Relaxed structures from a DFT study of Sr on C's site in SiC (P63mc)

They can include metastable forms and reference structures, such as a clean host or a free molecule. Learned potentials proposed many of the starting structures, and made any amorphous part.

A periodic cell (C91Si92Sr, charge -1, atomic moments summing to 0.6 μB), relaxed in r2SCAN:
184
Lattice="1.5389 7.9964 10.0772 10.7724 7.9964 0 -9.2335 10.6619 0" pbc="T T T"
Si -3.085 5.336 0.003
Si -0.001 5.33 0.004
Si 3.084 5.337 0.001
Si -1.537 7.995 0.001
Si 1.543 7.995 0
Si 4.619 7.995 0.002
Si -3.073 10.659 0.003
Si 0.002 10.66 0
Si 6.159 10.659 0.001
Si -4.614 13.323 0.003
Si -1.542 13.324 0.005
Si 4.622 13.327 0.007
C -4.53 7.949 1.836
C 7.665 8.036 1.833
C -6.128 10.701 1.837
C -3.171 15.938 1.835
C 1.579 2.733 1.87
C -0.005 5.339 1.888
C 3.063 5.35 1.886
C -1.514 7.994 1.885
C 1.542 7.997 1.883
C 4.604 7.991 1.884
C -3.059 10.642 1.884
C 0.009 10.651 1.885
C 3.087 10.652 1.884
C 6.162 10.651 1.886
C 9.2 10.719 1.868
C -4.627 13.305 1.89
C -1.562 13.299 1.888
C 1.54 13.281 1.877
C 4.64 13.302 1.89
C 7.696 13.325 1.887
C -0.025 15.886 1.874
C 3.104 15.886 1.877
Sr 1.539 17.838 2.232
Si 10.778 9.896 2.445
Si -1.547 4.458 2.516
Si 1.541 4.471 2.517
Si 6.131 7.05 2.523
Si -3.044 7.092 2.498
Si 0.011 7.111 2.514
Si 3.078 7.114 2.513
Si -4.591 9.717 2.527
Si -1.528 9.767 2.513
Si 1.546 9.77 2.51
Si 4.626 9.759 2.511
Si 7.707 9.768 2.504
Si -6.169 12.431 2.509
Si -3.089 12.411 2.515
Si -0.017 12.425 2.51
Si 3.097 12.424 2.511
Si 6.167 12.422 2.515
Si 1.539 15.014 2.526
Si -4.658 15.081 2.5
Si -1.62 15.091 2.534
Si 4.696 15.091 2.536
Si -0.865 17.298 2.833
Si 3.942 17.3 2.838
C 1.537 4.444 4.411
C 0 7.103 4.406
C 3.069 7.104 4.408
C -4.576 9.777 4.437
C -1.525 9.768 4.408
C 1.545 9.768 4.403
C 4.617 9.771 4.407
C 7.702 9.762 4.407
C -6.163 12.428 4.411
C -3.082 12.427 4.415
C -0.001 12.436 4.405
C 3.079 12.437 4.405
C 6.164 12.425 4.412
C 9.235 12.437 4.41
C -4.632 15.095 4.405
C -1.558 15.068 4.439
C 1.539 15.094 4.423
C 4.636 15.064 4.438
C 7.702 15.093 4.397
C -3.115 17.773 4.431
C 1.541 20.447 4.401
C -0.034 17.738 4.451
C 3.114 17.737 4.457
Si 0 5.328 5.035
Si -1.542 7.988 5.021
Si 1.535 7.991 5.023
Si 4.598 7.997 5.039
Si 0.008 10.662 5.02
Si 3.08 10.665 5.019
Si 6.161 10.651 5.027
Si 9.24 10.66 5.028
Si -4.622 13.32 5.029
Si -1.547 13.305 5.048
Si 1.539 13.313 5.039
Si 4.626 13.301 5.048
Si 7.698 13.322 5.033
Si -6.16 15.991 5.035
Si -3.094 15.985 5.038
Si 6.169 15.985 5.037
Si 1.54 18.674 5.045
Si 3.074 21.325 5.031
Si -3.054 10.661 5.05
Si -0.013 15.949 5.082
Si 3.092 15.947 5.084
Si -1.571 18.665 5.074
Si 4.652 18.665 5.079
C 1.537 8.005 6.91
C -3.066 10.664 6.935
C 0.002 10.676 6.9
C 3.081 10.676 6.9
C 6.158 10.655 6.917
C -4.618 13.323 6.92
C -1.538 13.318 6.934
C 1.54 13.324 6.927
C 4.619 13.316 6.932
C 7.693 13.323 6.922
C 10.773 13.33 6.926
C -6.158 15.996 6.927
C -3.082 15.99 6.928
C 0.001 15.977 6.95
C 6.16 15.99 6.923
C 9.224 15.986 6.902
C 1.542 18.648 6.924
C -4.616 18.658 6.918
C -1.544 18.66 6.942
C 4.629 18.658 6.95
C 0.002 21.32 6.919
C 3.081 21.322 6.924
C 3.081 15.976 6.952
Si -0.022 8.903 7.503
Si 3.094 8.905 7.51
Si 1.541 11.548 7.549
Si 4.624 11.547 7.555
Si 7.695 11.543 7.551
Si -1.536 11.55 7.563
Si -3.08 14.21 7.553
Si -0.002 14.202 7.57
Si 3.081 14.2 7.57
Si 6.155 14.215 7.553
Si 9.231 14.215 7.552
Si -7.695 16.889 7.559
Si -4.619 16.883 7.557
Si -1.542 16.878 7.56
Si 1.541 16.871 7.567
Si 4.626 16.874 7.564
Si 7.695 16.882 7.554
Si -3.082 19.548 7.564
Si 0 19.548 7.559
Si 3.083 19.547 7.559
Si 6.169 19.549 7.569
Si 1.54 22.21 7.552
Si 4.619 22.212 7.555
C 3.133 8.942 9.372
C -1.547 11.565 9.448
C 1.541 11.553 9.445
C 4.633 11.564 9.444
C -3.081 14.211 9.438
C 6.149 14.224 9.438
C 9.224 14.215 9.448
C -1.528 16.884 9.442
C 7.688 16.884 9.441
C 10.715 16.936 9.365
C -3.07 19.546 9.448
C 0.006 19.544 9.448
C 3.079 19.542 9.448
C -1.536 22.201 9.438
C 1.541 22.21 9.445
C 4.617 22.211 9.448
C 0 14.213 9.458
C 3.077 14.212 9.457
C -4.609 16.883 9.451
C 1.542 16.88 9.454
C 4.619 16.88 9.452
C 6.158 19.548 9.456
C 3.078 24.918 9.469
Si 1.537 8.166 9.88
Si -0.017 10.685 10.065
Si 3.1 10.688 10.067
Si 7.668 13.313 10.062
Si -3.054 15.983 10.064
Si 9.231 16.001 10.056
Si -4.615 18.668 10.061
Si 4.621 18.655 10.076
Si 3.079 21.321 10.069
Si 1.526 23.988 10.071
Si 4.629 23.989 10.074

A periodic cell (C91Si92Sr, charge +3, atomic moments summing to 0.5 μB), relaxed in r2SCAN:
184
Lattice="1.5389 7.9964 10.0772 10.7724 7.9964 0 -9.2335 10.6619 0" pbc="T T T"
Si -3.074 5.322 0.005
Si 0.002 5.329 0.006
Si 3.074 5.334 0.004
Si -4.613 7.99 0.006
Si -1.539 7.989 0.011
Si 1.531 7.994 0.008
Si -6.142 10.652 0.001
Si -3.074 10.653 0.01
Si 0.004 10.659 0.014
Si 3.078 10.665 0.01
Si 6.156 10.665 0.008
Si -4.615 13.325 0.006
Si -1.553 13.306 0
Si 1.542 13.329 0.009
Si 4.62 13.336 0.011
Sr 0.92 18.302 1.305
C 1.614 2.702 1.885
C 0.004 5.314 1.896
C 3.085 5.348 1.894
C -4.622 7.995 1.891
C -1.543 7.987 1.898
C 1.524 7.994 1.898
C 4.574 8.009 1.885
C 7.627 7.982 1.861
C 9.304 10.551 1.889
C -6.081 10.692 1.891
C -3.056 10.653 1.892
C 0.013 10.662 1.9
C 3.079 10.672 1.898
C 6.169 10.658 1.893
C -4.59 13.33 1.891
C -1.546 13.289 1.882
C 7.704 13.296 1.888
C 1.539 13.354 1.893
C 4.605 13.352 1.894
C -0.048 15.947 1.865
C -3.112 15.974 1.867
C 3.02 16.107 1.894
Si -1.524 4.407 2.516
Si 1.564 4.469 2.522
Si -3.08 7.089 2.516
Si -0.007 7.102 2.521
Si 3.055 7.117 2.522
Si 6.062 7.09 2.51
Si -4.569 9.768 2.53
Si -1.526 9.769 2.52
Si 1.543 9.771 2.522
Si 4.615 9.783 2.518
Si 7.696 9.751 2.54
Si -3.071 12.419 2.528
Si 0.006 12.441 2.52
Si 6.15 12.442 2.523
Si -6.099 12.46 2.536
Si 3.073 12.453 2.519
Si -1.6 15.032 2.517
Si -4.625 15.096 2.517
Si 1.519 15.124 2.545
Si 4.603 15.134 2.527
Si 3.267 17.852 2.686
Si 1.71 20.551 2.68
Si -0.796 17.313 2.912
C 1.548 4.439 4.414
C -0.002 7.102 4.431
C 3.074 7.109 4.431
C -4.608 9.775 4.423
C -1.536 9.772 4.411
C 1.542 9.772 4.431
C 4.619 9.776 4.41
C 7.7 9.765 4.428
C -6.143 12.44 4.431
C -3.072 12.435 4.421
C 0.004 12.45 4.409
C 6.147 12.436 4.412
C 9.224 12.42 4.401
C 3.074 12.452 4.408
C -4.608 15.098 4.408
C -1.538 15.092 4.425
C 1.537 15.118 4.433
C 4.605 15.112 4.414
C 7.68 15.094 4.403
C -3.083 17.769 4.415
C -0.016 17.76 4.49
C 3.117 17.774 4.51
C 1.563 20.463 4.506
Si -0.011 5.309 5.006
Si -1.562 7.991 5.004
Si 1.537 7.997 5.018
Si 4.62 8.004 5.022
Si -3.071 10.662 5.043
Si -0.004 10.678 5.011
Si 3.085 10.682 5.012
Si 6.153 10.666 5.04
Si 1.54 13.331 5.043
Si 4.613 13.332 5.035
Si 7.683 13.32 5.026
Si -6.138 15.981 5.016
Si -3.081 15.985 5.047
Si 6.149 15.993 5.036
Si 9.225 10.665 5.066
Si -4.602 13.326 5.05
Si -1.538 13.313 5.053
Si 0.006 15.954 5.114
Si 3.083 15.984 5.078
Si -1.567 18.681 5.108
Si 1.555 18.663 5.064
Si 4.655 18.673 5.094
Si 3.116 21.338 5.087
C -3.076 10.664 6.933
C -0.006 10.695 6.893
C 3.091 10.701 6.897
C 6.156 10.662 6.928
C -4.606 13.325 6.939
C -1.537 13.329 6.94
C 1.54 13.329 6.932
C 4.615 13.337 6.924
C 7.684 13.32 6.915
C 10.74 13.292 6.887
C -6.127 15.969 6.897
C -3.075 15.991 6.933
C 6.14 15.992 6.922
C 9.188 15.979 6.886
C -4.58 18.652 6.904
C 1.538 18.652 6.944
C -0.012 21.312 6.94
C 1.542 7.997 7.017
C -0.001 15.98 6.971
C 3.072 15.988 6.952
C -1.541 18.655 6.966
C 4.629 18.664 6.963
C 3.093 21.325 6.958
Si -0.141 8.958 7.452
Si 3.222 8.972 7.474
Si 1.542 11.562 7.55
Si 9.211 14.203 7.525
Si -7.7 16.722 7.454
Si 7.658 16.887 7.543
Si 7.69 11.547 7.561
Si -1.549 11.562 7.563
Si 4.635 11.576 7.557
Si -3.073 14.215 7.57
Si 0.002 14.204 7.583
Si 3.077 14.215 7.572
Si 6.149 14.22 7.552
Si -4.605 16.877 7.554
Si -1.542 16.873 7.583
Si 1.54 16.878 7.585
Si 4.609 16.881 7.572
Si 0.004 19.538 7.578
Si 3.082 19.542 7.58
Si -3.059 19.557 7.577
Si 6.164 19.55 7.581
Si 1.529 22.179 7.552
Si 4.637 22.197 7.576
Si 1.566 8.011 8.942
C 10.73 16.879 9.338
C 3.057 24.84 9.341
C 3.102 8.896 9.397
C 1.546 11.541 9.447
C 6.145 14.217 9.445
C 9.209 14.202 9.423
C -4.618 16.886 9.449
C 7.664 16.887 9.44
C -1.543 22.204 9.45
C 1.53 22.188 9.444
C -1.526 11.533 9.463
C 4.62 11.55 9.453
C -3.073 14.212 9.461
C 0.002 14.205 9.469
C 3.075 14.211 9.463
C -1.542 16.875 9.468
C 1.535 16.88 9.471
C 4.604 16.884 9.461
C -3.08 19.546 9.463
C 0 19.535 9.462
C 3.079 19.551 9.469
C 6.16 19.554 9.471
C 4.617 22.232 9.471
Si 9.157 15.97 10.017
Si 1.48 23.937 10.021
Si 0.022 10.651 10.058
Si 3.083 10.675 10.072
Si 7.663 13.31 10.065
Si 6.127 15.99 10.075
Si 4.621 24.012 10.064

A periodic cell (C91Si92Sr, charge +5, atomic moments summing to 0.4 μB), relaxed in r2SCAN:
184
Lattice="1.5389 7.9964 10.0772 10.7724 7.9964 0 -9.2335 10.6619 0" pbc="T T T"
Si -1.536 7.997 0.007
Si 1.538 8 0.007
Si 0.004 10.66 0.011
Si 3.076 10.661 0.008
Si 6.155 10.661 0.004
Si -4.619 13.328 0.007
Si 1.539 13.325 0.007
Sr 1.535 18.645 1.505
C 1.555 2.656 1.872
C -0.001 5.339 1.893
C 3.095 5.345 1.89
C -4.615 7.994 1.884
C -1.539 7.997 1.897
C 1.536 7.999 1.899
C 4.6 8.006 1.888
C 7.695 8.016 1.868
C -6.155 10.679 1.873
C -3.059 10.669 1.884
C 0.006 10.662 1.898
C 3.074 10.663 1.897
C 6.159 10.656 1.893
C 9.217 10.652 1.87
C -4.62 13.323 1.895
C -1.539 13.306 1.883
C 1.538 13.334 1.893
C 4.614 13.307 1.884
C 7.673 13.334 1.882
C -3.08 15.988 1.882
C 0.017 15.983 1.87
C 3.061 15.985 1.872
Si -1.572 4.508 2.521
Si 1.567 4.509 2.523
Si -3.074 7.111 2.521
Si 0.001 7.126 2.527
Si 3.066 7.122 2.527
Si 6.088 7.098 2.52
Si -4.544 9.764 2.527
Si -1.525 9.773 2.523
Si 1.54 9.772 2.526
Si 4.611 9.783 2.523
Si -3.078 12.434 2.529
Si 0.005 12.433 2.523
Si 3.071 12.433 2.524
Si 6.151 12.429 2.528
Si -1.578 15.046 2.524
Si 4.659 15.045 2.527
Si -4.615 15.097 2.523
Si 7.673 9.783 2.553
Si -6.135 12.449 2.555
Si 1.539 15.081 2.554
Si 10.772 10.432 2.777
Si -0.579 17.435 2.783
Si 3.656 17.435 2.785
C 1.542 4.439 4.415
C 0 7.108 4.436
C 3.075 7.11 4.435
C -4.616 9.776 4.418
C -1.54 9.774 4.413
C 1.538 9.773 4.437
C 4.617 9.776 4.414
C 7.69 9.773 4.432
C -6.152 12.44 4.434
C -3.075 12.438 4.418
C 0.001 12.447 4.412
C 3.076 12.447 4.413
C 6.151 12.438 4.417
C 9.221 12.435 4.411
C -4.606 15.101 4.411
C -1.533 15.103 4.416
C 1.539 15.105 4.433
C 4.612 15.105 4.418
C 7.685 15.102 4.409
C -3.072 17.769 4.411
C -0.019 17.758 4.462
C 3.1 17.758 4.463
C 1.538 20.461 4.46
Si -0.011 5.324 5.025
Si -1.558 7.998 5.018
Si 1.536 8 5.024
Si 4.623 8.004 5.022
Si -3.068 10.667 5.045
Si -0.007 10.676 5.018
Si 3.082 10.677 5.019
Si 6.142 10.671 5.049
Si -1.537 13.318 5.046
Si 1.538 13.317 5.049
Si 4.614 13.32 5.047
Si 7.676 13.333 5.043
Si -6.135 15.986 5.023
Si -3.076 15.988 5.046
Si 6.156 15.991 5.05
Si 1.541 18.657 5.048
Si 9.188 10.679 5.093
Si -4.599 13.33 5.051
Si 0.005 15.948 5.099
Si 3.073 15.948 5.1
Si -1.572 18.682 5.094
Si 4.656 18.683 5.1
Si 3.12 21.338 5.094
C -3.08 10.662 6.931
C -0.009 10.697 6.906
C 3.087 10.697 6.907
C 6.155 10.665 6.934
C -4.609 13.322 6.933
C -1.539 13.337 6.931
C 1.54 13.332 6.933
C 4.617 13.338 6.932
C 7.689 13.326 6.927
C 10.748 13.301 6.905
C -6.131 15.967 6.906
C -3.073 15.993 6.928
C 6.146 15.995 6.931
C 9.198 15.984 6.904
C -4.582 18.651 6.906
C 1.542 18.658 6.918
C 1.539 7.996 7.033
C 0.001 15.988 6.956
C 3.076 15.989 6.957
C -1.536 18.657 6.953
C 4.622 18.66 6.957
C -0.01 21.32 6.952
C 3.082 21.324 6.953
Si -0.135 8.963 7.474
Si 3.209 8.964 7.476
Si 1.538 11.568 7.548
Si 9.216 14.21 7.545
Si -7.694 16.73 7.476
Si -4.601 16.874 7.547
Si -1.557 11.571 7.556
Si 4.632 11.575 7.559
Si 7.684 11.555 7.573
Si -3.075 14.217 7.562
Si 0 14.21 7.576
Si 3.078 14.212 7.577
Si 6.153 14.222 7.561
Si -1.539 16.876 7.576
Si 1.539 16.879 7.579
Si 4.617 16.879 7.578
Si 7.667 16.887 7.557
Si 0.004 19.542 7.573
Si 3.081 19.542 7.577
Si 6.164 19.547 7.576
Si -3.059 19.558 7.57
Si 1.53 22.192 7.569
Si 4.636 22.189 7.569
Si 1.538 7.998 8.965
C 3.091 8.893 9.403
C 1.538 11.557 9.446
C 9.228 14.213 9.441
C -4.612 16.879 9.443
C 10.758 16.89 9.401
C 3.078 24.862 9.401
C -1.54 11.549 9.452
C 4.616 11.552 9.457
C -3.081 14.215 9.453
C -0.003 14.215 9.464
C 3.079 14.216 9.466
C 6.156 14.218 9.454
C -1.538 16.881 9.462
C 1.539 16.884 9.464
C 4.615 16.883 9.464
C 7.694 16.881 9.454
C -3.08 19.548 9.46
C 0.006 19.544 9.457
C 3.077 19.549 9.463
C 6.158 19.544 9.464
C -1.543 22.21 9.461
C 1.539 22.214 9.457
C 4.618 22.214 9.459
Si 0.003 10.688 10.039
Si 3.072 10.689 10.042
Si 9.212 15.977 10.04
Si -4.598 18.641 10.044
Si 1.513 23.981 10.043
Si 4.642 23.981 10.044
Si -1.543 13.332 10.071
Si 1.538 13.344 10.075
Si 4.619 13.337 10.074
Si 7.681 13.321 10.068
Si -3.066 15.985 10.07
Si 6.147 15.993 10.074
Si -1.531 18.656 10.074
Si -0.005 21.317 10.074
Si 6.161 21.316 10.075

A periodic cell (C47Si48Sr, charge +4), relaxed in r2SCAN:
96
Lattice="0 0 10.0772 9.2335 5.3309 0 0 10.6619 0" pbc="T T T"
Si 4.594 2.675 0.008
Si 3.068 5.349 0.002
Si 4.618 8.006 0.009
Si 6.143 10.677 0.002
Si 9.222 10.694 0.008
Sr 9.212 5.394 1.545
C 1.552 2.677 1.877
C 4.587 2.67 1.891
C 3.066 5.35 1.886
C 6.14 5.365 1.877
C 1.51 7.99 1.877
C 4.619 8.002 1.894
C 7.66 8.006 1.874
C 3.071 10.7 1.878
C 6.142 10.673 1.886
C 9.22 10.698 1.891
C 7.693 13.325 1.878
Si 4.558 4.437 2.532
Si 1.531 4.506 2.534
Si 3.098 7.095 2.534
Si 6.138 7.128 2.549
Si 4.643 9.77 2.535
Si 7.674 9.832 2.533
Si 6.101 12.421 2.531
Si 3.069 1.794 2.551
Si 9.22 12.449 2.55
Si 7.086 4.11 2.796
Si 9.222 7.836 2.804
Si 2.102 9.452 2.787
C 3.068 1.793 4.433
C 1.531 4.465 4.423
C 4.599 4.458 4.42
C 3.071 7.116 4.42
C 6.144 7.125 4.431
C 4.612 9.789 4.423
C 7.679 9.797 4.42
C 6.141 12.448 4.419
C 9.222 12.455 4.432
C 7.658 4.445 4.485
C 9.224 7.149 4.488
C 1.551 9.777 4.49
Si 9.223 5.347 5.031
Si 1.572 2.712 5.083
Si 4.61 2.684 5.057
Si 3.067 5.347 5.063
Si 6.096 5.37 5.081
Si 1.535 7.961 5.078
Si 4.602 8.014 5.056
Si 7.643 8.044 5.08
Si 3.115 10.699 5.081
Si 6.143 10.678 5.063
Si 9.223 10.675 5.056
Si 7.678 13.29 5.08
C 1.544 2.716 6.94
C 4.608 2.684 6.938
C 3.066 5.346 6.942
C 6.107 5.344 6.937
C 1.55 7.982 6.937
C 4.604 8.014 6.938
C 7.67 8.048 6.937
C 3.103 10.674 6.939
C 6.143 10.678 6.942
C 9.222 10.677 6.938
C 7.66 13.312 6.937
C 9.219 5.345 7.021
Si 1.655 0.979 7.5
Si 7.557 6.31 7.499
Si 9.222 14.083 7.499
Si 3.09 3.589 7.579
Si 6.133 3.563 7.569
Si 1.533 6.207 7.578
Si 4.579 6.247 7.578
Si 3.079 8.894 7.57
Si 6.122 8.919 7.577
Si 9.224 8.917 7.57
Si 7.678 11.538 7.578
Si 4.632 11.578 7.578
Si 9.225 5.344 8.994
C 1.541 0.913 9.415
C 7.676 6.244 9.412
C 9.223 14.219 9.415
C 3.069 3.574 9.466
C 6.139 3.566 9.458
C 1.531 6.237 9.465
C 4.607 6.237 9.464
C 3.075 8.896 9.46
C 6.146 8.902 9.464
C 9.225 8.912 9.459
C 4.607 11.566 9.465
C 7.682 11.566 9.465
Si 1.524 2.705 10.058
Si 6.129 5.331 10.056
Si 1.547 8.007 10.059
Si 7.689 8.037 10.056
Si 3.081 10.663 10.058
Si 7.662 13.337 10.057

A periodic cell (C47Si48Sr, charge -1, atomic moments summing to 0.2 μB), relaxed in r2SCAN:
96
Lattice="0 0 10.0772 9.2335 5.3309 0 0 10.6619 0" pbc="T T T"
Si 1.55 2.691 0.039
Si 4.608 2.664 0.019
Si 0.016 5.339 0.031
Si 3.105 5.338 0.048
Si 4.661 7.997 0.018
Si 7.717 8.027 0.039
Si 3.103 10.666 -0.001
Si 6.162 10.672 0.047
Sr 0.049 10.043 1.553
C 1.569 2.748 1.917
C 4.568 2.656 1.868
C 0.017 5.339 1.908
C 3.111 5.363 1.92
C 6.167 5.389 1.85
C 1.544 7.951 1.852
C 4.698 7.991 1.867
C 7.687 8.084 1.912
C 3.086 10.717 1.852
C 6.146 10.699 1.919
C 7.734 13.288 1.851
Si 3.055 1.795 2.518
Si 4.645 4.419 2.544
Si 1.579 4.492 2.536
Si 0.019 7.088 2.529
Si 6.205 7.128 2.514
Si 4.616 9.752 2.547
Si 7.68 9.828 2.535
Si 0.005 1.923 2.618
Si 3.149 7.158 2.557
Si 6.118 12.499 2.556
Si 6.984 4.044 2.835
Si 2.3 9.36 2.851
C 3.08 1.786 4.427
C 1.555 4.471 4.431
C 4.611 4.453 4.446
C 0.018 7.121 4.427
C 6.185 7.117 4.424
C 7.707 9.806 4.429
C 0.013 1.86 4.529
C 7.699 4.448 4.498
C 3.11 7.087 4.456
C 1.565 9.774 4.502
C 4.658 9.787 4.451
C 6.159 12.425 4.453
Si 0.017 0.049 5.004
Si 1.563 2.714 5.061
Si 4.628 2.675 5.053
Si 0.016 5.339 5.051
Si 3.092 5.331 5.076
Si 6.138 5.353 5.076
Si 1.573 7.97 5.08
Si 4.641 8.005 5.055
Si 7.7 8.048 5.061
Si 3.127 10.683 5.08
Si 6.178 10.668 5.075
Si 7.697 13.307 5.077
C 1.57 2.716 6.938
C 4.629 2.674 6.944
C 0.013 5.335 6.944
C 6.137 5.34 6.943
C 1.581 7.96 6.939
C 4.634 8.004 6.946
C 7.687 8.049 6.937
C 3.126 10.667 6.946
C 7.688 13.3 6.938
C 3.092 5.332 6.958
C 6.172 10.671 6.957
C 0.014 0.015 7.054
Si 1.668 0.976 7.506
Si 7.596 6.311 7.509
Si 0.022 8.765 7.478
Si 0.016 3.566 7.577
Si 3.11 3.578 7.589
Si 1.562 6.194 7.583
Si 4.608 6.236 7.581
Si 3.106 8.884 7.568
Si 6.155 8.914 7.587
Si 7.707 11.533 7.582
Si 4.66 11.568 7.583
Si 6.165 14.219 7.567
Si 0.012 0.033 9.049
C 1.579 0.92 9.415
C 7.69 6.255 9.418
C 0.025 8.85 9.35
C 0.019 3.565 9.47
C 3.091 3.569 9.472
C 1.561 6.205 9.466
C 4.634 6.227 9.46
C 3.106 8.887 9.459
C 6.18 8.904 9.469
C 7.711 11.541 9.465
C 4.636 11.559 9.461
C 6.169 14.22 9.458
Si 7.692 13.306 10.05
Si 6.166 5.337 10.076
Si 1.585 7.969 10.051

A periodic cell (C47Si48Sr, charge +1, atomic moments summing to 0.5 μB), relaxed in r2SCAN:
96
Lattice="0 0 10.0772 9.2335 5.3309 0 0 10.6619 0" pbc="T T T"
Si 1.502 2.666 0.012
Si 3.061 10.63 0.012
C 6.079 5.33 1.842
C 1.533 7.947 1.841
C 7.646 8.018 1.841
C 7.655 13.262 1.842
C 1.592 2.732 1.898
C 4.631 2.674 1.877
C 3.078 5.328 1.873
C 4.665 7.96 1.852
C 3.166 10.673 1.899
C 6.156 10.666 1.873
C 9.228 10.724 1.851
Sr 0.703 0.406 2.31
Si 7.531 4.348 2.356
Si 3.142 1.814 2.543
Si 4.581 4.435 2.506
Si 1.533 4.517 2.531
Si 3.127 7.068 2.509
Si 6.172 7.091 2.495
Si 4.683 9.734 2.531
Si 7.687 9.836 2.509
Si 6.131 12.413 2.506
Si 9.227 12.462 2.496
Si 9.192 8.073 2.836
Si 2.357 9.255 2.837
C 7.717 4.455 4.306
C 3.076 1.775 4.433
C 4.616 4.433 4.394
C 1.551 4.46 4.434
C 0.002 7.115 4.392
C 3.09 7.078 4.417
C 6.163 7.106 4.392
C 4.639 9.775 4.434
C 7.674 9.799 4.417
C 6.147 12.443 4.394
C 0.003 1.829 4.457
C 1.587 9.75 4.457
Si 4.624 2.67 5.042
Si 6.156 5.33 4.987
Si 9.226 5.326 5.038
Si 4.623 7.988 5.035
Si 9.229 10.671 5.035
Si 7.694 13.327 4.987
Si 1.566 2.689 5.098
Si 3.092 5.317 5.06
Si 1.544 7.949 5.071
Si 7.657 8.024 5.07
Si 3.112 10.674 5.099
Si 6.151 10.682 5.059
C 4.603 2.658 6.924
C 3.069 5.309 6.935
C 6.141 5.315 6.877
C 9.209 5.317 6.909
C 1.536 7.973 6.93
C 4.606 7.987 6.919
C 7.672 8.007 6.93
C 6.132 10.665 6.935
C 9.22 10.657 6.919
C 7.674 13.322 6.877
C 1.53 2.654 6.97
C 3.063 10.66 6.971
Si 6.143 3.546 7.532
Si 4.6 6.208 7.537
Si 7.648 6.224 7.505
Si 7.677 11.541 7.536
Si 9.214 14.173 7.505
Si 1.508 0.871 7.582
Si 3.074 3.543 7.576
Si 1.53 6.197 7.558
Si 3.071 8.869 7.564
Si 6.132 8.889 7.559
Si 9.217 8.887 7.563
Si 4.605 11.553 7.576
C 6.133 3.541 9.43
C 1.522 6.201 9.439
C 4.572 6.203 9.42
C 7.596 6.229 9.381
C 6.13 8.88 9.44
C 7.658 11.521 9.42
C 9.192 14.126 9.38
C 1.443 0.832 9.532
C 3.054 3.529 9.46
C 3.063 8.867 9.454
C 9.21 8.882 9.454
C 4.584 11.543 9.46
Si 9.026 5.212 9.883
Si 6.086 5.324 10.038
Si 7.654 13.271 10.038
Si 4.593 2.653 10.071
Si 3.05 5.315 10.069
Si 1.524 7.975 10.053
Si 4.611 7.971 10.062
Si 7.668 7.996 10.053
Si 6.129 10.646 10.069
Si 9.209 10.671 10.061

A periodic cell (C47Si48Sr, charge +1, atomic moments summing to 0.5 μB), relaxed in r2SCAN:
96
Lattice="0 0 10.0772 9.2335 5.3309 0 0 10.6619 0" pbc="T T T"
Si 4.617 2.679 0.034
Si 3.074 5.346 0.04
Si 6.143 5.326 0.044
Si 1.548 8 0.002
Si 4.629 7.991 0.025
Si 7.688 8.018 0.002
Si 6.157 10.671 0.039
Si 9.226 10.693 0.024
Si 7.677 13.336 0.044
Sr 0.522 0.301 1.572
C 1.575 2.689 1.875
C 4.613 2.675 1.911
C 3.051 5.333 1.912
C 6.089 5.323 1.918
C 1.511 7.967 1.865
C 4.643 7.972 1.887
C 7.641 8.005 1.865
C 3.111 10.698 1.877
C 6.136 10.655 1.911
C 9.217 10.714 1.886
C 7.646 13.291 1.919
Si 3.101 1.802 2.546
Si 4.577 4.446 2.539
Si 1.503 4.488 2.548
Si 3.095 7.098 2.536
Si 6.154 7.08 2.53
Si 4.633 9.738 2.547
Si 7.689 9.81 2.537
Si 6.129 12.421 2.538
Si 9.2 12.468 2.528
Si 7.593 4.397 2.615
Si 9.207 7.934 2.836
Si 2.24 9.352 2.839
C 3.07 1.784 4.438
C 4.593 4.443 4.433
C 1.54 4.468 4.446
C 3.075 7.095 4.439
C 6.153 7.104 4.431
C 4.629 9.779 4.444
C 7.672 9.796 4.438
C 6.135 12.434 4.431
C 9.218 12.455 4.429
C 7.623 4.412 4.524
C 9.226 7.133 4.495
C 1.547 9.772 4.494
Si 9.189 5.317 4.982
Si 1.559 2.703 5.079
Si 4.617 2.676 5.056
Si 3.077 5.333 5.074
Si 6.114 5.325 5.062
Si 1.533 7.961 5.078
Si 4.614 7.998 5.052
Si 7.652 8.028 5.078
Si 3.11 10.679 5.08
Si 6.147 10.678 5.074
Si 9.222 10.676 5.052
Si 7.658 13.31 5.063
C 1.552 2.708 6.941
C 4.615 2.677 6.946
C 6.109 5.337 6.942
C 1.552 7.975 6.943
C 4.611 8.003 6.945
C 7.672 8.036 6.944
C 3.111 10.67 6.941
C 9.226 10.67 6.945
C 7.667 13.301 6.943
C 3.075 5.338 6.958
C 9.223 5.337 7.046
C 6.149 10.674 6.957
Si 1.639 0.958 7.492
Si 7.57 6.29 7.51
Si 9.223 14.091 7.51
Si 3.098 3.58 7.587
Si 6.147 3.561 7.584
Si 1.54 6.201 7.586
Si 4.593 6.234 7.595
Si 3.084 8.887 7.572
Si 6.13 8.913 7.587
Si 9.228 8.906 7.573
Si 7.685 11.539 7.594
Si 4.639 11.573 7.586
Si 9.208 5.33 9.061
C 1.571 0.918 9.372
C 7.666 6.238 9.425
C 9.228 14.2 9.425
C 3.091 3.574 9.471
C 6.157 3.564 9.474
C 1.54 6.228 9.467
C 4.613 6.225 9.478
C 3.084 8.894 9.462
C 6.151 8.901 9.468
C 9.231 8.903 9.464
C 4.631 11.572 9.47
C 7.689 11.562 9.476
Si 1.548 2.713 10.058
Si 3.116 10.665 10.059
